Relaxed point defects in AgAlO2 (R-3m)

Each is one defect in a periodic cell, named by the atoms that it adds and removes. Nearby atoms may have rearranged, and its site needn't be the most stable one. Unless it was free, the lattice is the bulk crystal's, which may come from another functional.

One O vacancy (Ag25Al25O49), relaxed in HSE06:
99
Lattice="-7.2179 -4.1672 6.1094 0 8.3345 6.1094 -14.4357 8.3345 6.1094" pbc="T T T"
O -2.917 -0.015 2.11
O -4.329 2.499 2.101
O -1.445 2.534 2.11
Al -2.892 1.669 3.033
O -4.322 0.834 4.009
O -5.777 3.335 3.996
O -2.884 3.326 4.009
Ag -5.804 -1.706 6.102
Ag -7.218 0.828 6.113
Ag -4.335 0.826 6.108
Ag -8.662 3.333 6.1
Ag -5.774 3.333 6.1
Ag -2.883 3.341 6.108
Ag -10.11 5.837 6.113
Ag -7.218 5.835 6.1
Ag -4.326 5.837 6.113
Ag -1.425 5.879 6.102
Ag -14.436 8.334 6.694
O -12.991 0.834 8.193
O -10.115 0.833 8.208
O -7.218 0.844 8.215
O -14.436 3.336 8.21
O -11.554 3.325 8.208
O -8.672 3.328 8.195
O -5.764 3.328 8.195
O -15.908 5.816 8.219
O -12.964 5.816 8.219
O -10.096 5.829 8.215
O -7.218 5.846 8.195
O -4.34 5.829 8.215
O -11.519 8.319 8.219
O -8.657 8.344 8.208
O -5.779 8.344 8.208
O -10.107 10.834 8.21
O -7.218 10.834 8.193
O -12.991 10.868 8.219
Al -14.436 4.995 9.142
Al -11.544 10.004 9.142
Al -11.553 0.003 9.162
Al -8.671 0.033 9.163
Al -12.992 2.495 9.162
Al -10.104 2.501 9.156
Al -7.218 2.533 9.182
Al -11.525 4.976 9.163
Al -8.633 4.984 9.182
Al -5.803 4.984 9.182
Al -15.975 7.446 9.184
Al -12.896 7.446 9.184
Al -10.072 7.493 9.163
Al -7.218 7.5 9.156
Al -4.364 7.493 9.163
Al -8.657 10.004 9.162
Al -5.779 10.004 9.162
Al -14.436 10.112 9.184
O -14.436 6.743 10.012
O -15.814 9.13 10.012
O -13.058 9.13 10.012
O -14.436 1.664 10.105
O -11.553 1.664 10.116
O -8.669 1.672 10.11
O -15.874 4.174 10.118
O -12.997 4.174 10.118
O -10.105 4.158 10.11
O -7.218 4.167 10.11
O -17.35 6.652 10.138
O -11.521 6.652 10.138
O -8.653 6.672 10.11
O -5.782 6.672 10.11
O -10.113 9.169 10.118
O -7.218 9.173 10.116
O -14.436 11.7 10.138
O -11.552 11.661 10.118
O -8.659 11.67 10.105
Ag -18.815 4.161 12.211
Ag -15.888 4.167 12.217
Ag -12.984 4.167 12.217
Ag -10.056 4.161 12.211
Ag -8.632 6.629 12.211
Ag -17.34 6.658 12.232
Ag -14.436 6.673 12.174
Ag -11.532 6.658 12.232
Ag -15.875 9.165 12.174
Ag -12.997 9.165 12.174
Ag -10.1 9.161 12.217
Ag -14.436 11.688 12.232
Ag -11.552 11.676 12.217
Ag -13.011 14.214 12.211
O -18.756 9.167 14.317
O -15.88 9.168 14.303
O -17.317 11.66 14.317
Al -17.318 8.337 15.271
Al -14.436 8.334 15.252
Al -20.201 8.367 15.272
Al -18.767 10.835 15.266
Al -15.879 10.829 15.271
Al -17.347 13.311 15.272
O -20.202 10.006 16.22
O -17.319 9.999 16.226
O -18.767 12.492 16.22
